Relaxed crystal structures

ErCuP2 (Pnma), relaxed in r2SCAN:
{"group": "Pnma", "cell": {"a": 19.326, "b": 3.687, "c": 3.719}, "sites": [["Er", "4c", 0.1169, 0.25, 0.2183], ["Cu", "4c", 0.2502, 0.25, 0.7178], ["P", "4c", 0.0015, 0.25, 0.6945], ["P", "4c", 0.3281, 0.25, 0.2186]]}

CuSi4P3 (R3m), relaxed in r2SCAN:
{"group": "R3m", "cell": {"a": 7.445, "c": 9.159}, "sites": [["Cu", "3a", 0, 0, 0], ["Si", "9b", 0.4984, 0.5016, 0.0082], ["Si", "3a", 0, 0, 0.2429], ["P", "9b", 0.5026, 0.4974, 0.2616]]}

CuSi3P4 (I-42m), relaxed in r2SCAN:
{"group": "I-42m", "cell": {"a": 5.352, "c": 9.996}, "sites": [["Cu", "2a", 0, 0, 0], ["Si", "2b", 0, 0, 0.5], ["Si", "4d", 0, 0.5, 0.25], ["P", "8i", 0.2494, 0.2494, 0.1234]]}

Cu3Si5P8 (P-4), relaxed in r2SCAN:
{"group": "P-4", "cell": {"a": 5.227, "c": 10.403}, "sites": [["Si", "1a", 0, 0, 0], ["Si", "1c", 0.5, 0.5, 0], ["Si", "1b", 0, 0, 0.5], ["Cu", "1d", 0.5, 0.5, 0.5], ["Cu", "2g", 0, 0.5, 0.2479], ["Si", "2g", 0.5, 0, 0.2608], ["P", "4h", 0.2535, 0.2495, 0.1291], ["P", "4h", 0.7528, 0.2549, 0.3757]]}

Cu3Si5P8 (C2), relaxed in r2SCAN:
{"group": "C2", "cell": {"a": 11.689, "b": 5.289, "c": 10.354, "beta": 117.32}, "sites": [["Cu", "2a", 0, 0, 0], ["Si", "4c", 0.2486, 0.4924, 0.1263], ["Si", "4c", 0.003, 0.4982, 0.2546], ["Cu", "4c", 0.2485, -0.0023, 0.3713], ["Si", "2b", 0, -0.0241, 0.5], ["P", "4c", 0.124, 0.2553, 0.1878], ["P", "4c", 0.3748, 0.7469, 0.3145], ["P", "4c", 0.1292, 0.7498, 0.4393], ["P", "4c", 0.8745, 0.7494, 0.0627]]}

CuSi5P2 (P-4m2), relaxed in r2SCAN:
{"group": "P-4m2", "cell": {"a": 3.708, "c": 11.007}, "sites": [["Cu", "1a", 0, 0, 0], ["P", "2g", 0, 0.5, 0.123], ["Si", "2f", 0.5, 0.5, 0.2443], ["Si", "2g", 0.5, 0, 0.3731], ["Si", "1d", 0, 0, 0.5]]}

Cu2Si9P5 (Pmm2), relaxed in r2SCAN:
{"group": "Pmm2", "cell": {"a": 14.984, "b": 3.69, "c": 5.399}, "sites": [["Si", "1a", 0, 0, 0], ["P", "1b", 0, 0.5, 0.2455], ["Cu", "2f", 0.1225, 0.5, 0.495], ["P", "2e", 0.1195, 0, 0.739], ["Si", "2e", 0.2415, 0, -0.0234], ["P", "2f", 0.2418, 0.5, 0.2329], ["Si", "2f", 0.3703, 0.5, 0.4525], ["Si", "2e", 0.3677, 0, 0.7134], ["Si", "1c", 0.5, 0, -0.0499], ["Si", "1d", 0.5, 0.5, 0.21]]}

Cu2Si3P5 (C2), relaxed in r2SCAN:
{"group": "C2", "cell": {"a": 11.738, "b": 5.259, "c": 8.255, "beta": 135.87}, "sites": [["Si", "2a", 0, 0, 0], ["Cu", "4c", 0.3041, 0.5194, 0.2079], ["Si", "4c", 0.095, 0.5205, 0.3923], ["P", "4c", 0.1992, 0.2678, 0.2979], ["P", "2b", 0, 0.2816, 0.5], ["P", "4c", 0.8945, 0.7733, 0.0956]]}

Cu2Al3Si3P8 (P-4), relaxed in r2SCAN:
{"group": "P-4", "cell": {"a": 5.334, "c": 10.554}, "sites": [["Si", "1a", 0, 0, 0], ["Al", "1c", 0.5, 0.5, 0], ["Al", "1b", 0, 0, 0.5], ["Al", "1d", 0.5, 0.5, 0.5], ["Cu", "2g", 0, 0.5, 0.246], ["Si", "2g", 0.5, 0, 0.2504], ["P", "4h", 0.2443, 0.2412, 0.1278], ["P", "4h", 0.7478, 0.2507, 0.3664]]}

Cu2Al2Si3P7 (C2), relaxed in r2SCAN:
{"group": "C2", "cell": {"a": 11.786, "b": 5.407, "c": 8.254, "beta": 99.65}, "sites": [["Si", "2a", 0, 0, 0], ["Al", "4c", 0.2139, 0.5078, 0.1431], ["Cu", "4c", 0.9315, 0.5079, 0.2947], ["Si", "4c", 0.1417, 0.008, 0.4289], ["P", "4c", 0.0673, 0.2524, 0.2144], ["P", "4c", 0.2867, 0.771, 0.3652], ["P", "2b", 0, 0.7728, 0.5], ["P", "4c", 0.8647, 0.7616, 0.0795]]}

Cu2Al2Si3P7 (P1), relaxed in r2SCAN:
{"group": "P1", "cell": {"a": 6.516, "b": 5.356, "c": 8.244, "alpha": 89.91, "beta": 97.91, "gamma": 65.72}, "sites": [["Al", "1a", 0, 0, 0], ["Al", "1a", 0.4277, 0.2803, 0.1388], ["Cu", "1a", 0.8547, 0.5765, 0.2993], ["Si", "1a", 0.2809, 0.8638, 0.43], ["Si", "1a", 0.711, 0.1542, 0.5729], ["Cu", "1a", 0.1377, 0.4368, 0.7024], ["Si", "1a", 0.571, 0.7141, 0.8552], ["P", "1a", 0.1342, 0.1898, 0.224], ["P", "1a", 0.566, 0.4775, 0.3626], ["P", "1a", -0.0065, 0.7764, 0.5006], ["P", "1a", 0.4266, 0.0453, 0.6433], ["P", "1a", 0.8546, 0.3398, 0.7797], ["P", "1a", 0.2865, 0.6139, 0.9132], ["P", "1a", 0.7193, 0.8733, 0.0723]]}

Cu2Al2Si3P7 (Imm2), relaxed in r2SCAN:
{"group": "Imm2", "cell": {"a": 26.112, "b": 3.64, "c": 5.449}, "sites": [["Si", "2a", 0, 0, 0], ["P", "2b", 0, 0.5, 0.2464], ["Cu", "4c", 0.0708, 0.5, 0.4921], ["P", "4c", 0.0687, 0, 0.7389], ["Si", "4c", 0.1374, 0, 0.984], ["P", "4c", 0.1398, 0.5, 0.2333], ["Al", "4c", 0.2131, 0.5, 0.4795], ["P", "4c", 0.2097, 0, 0.7485]]}
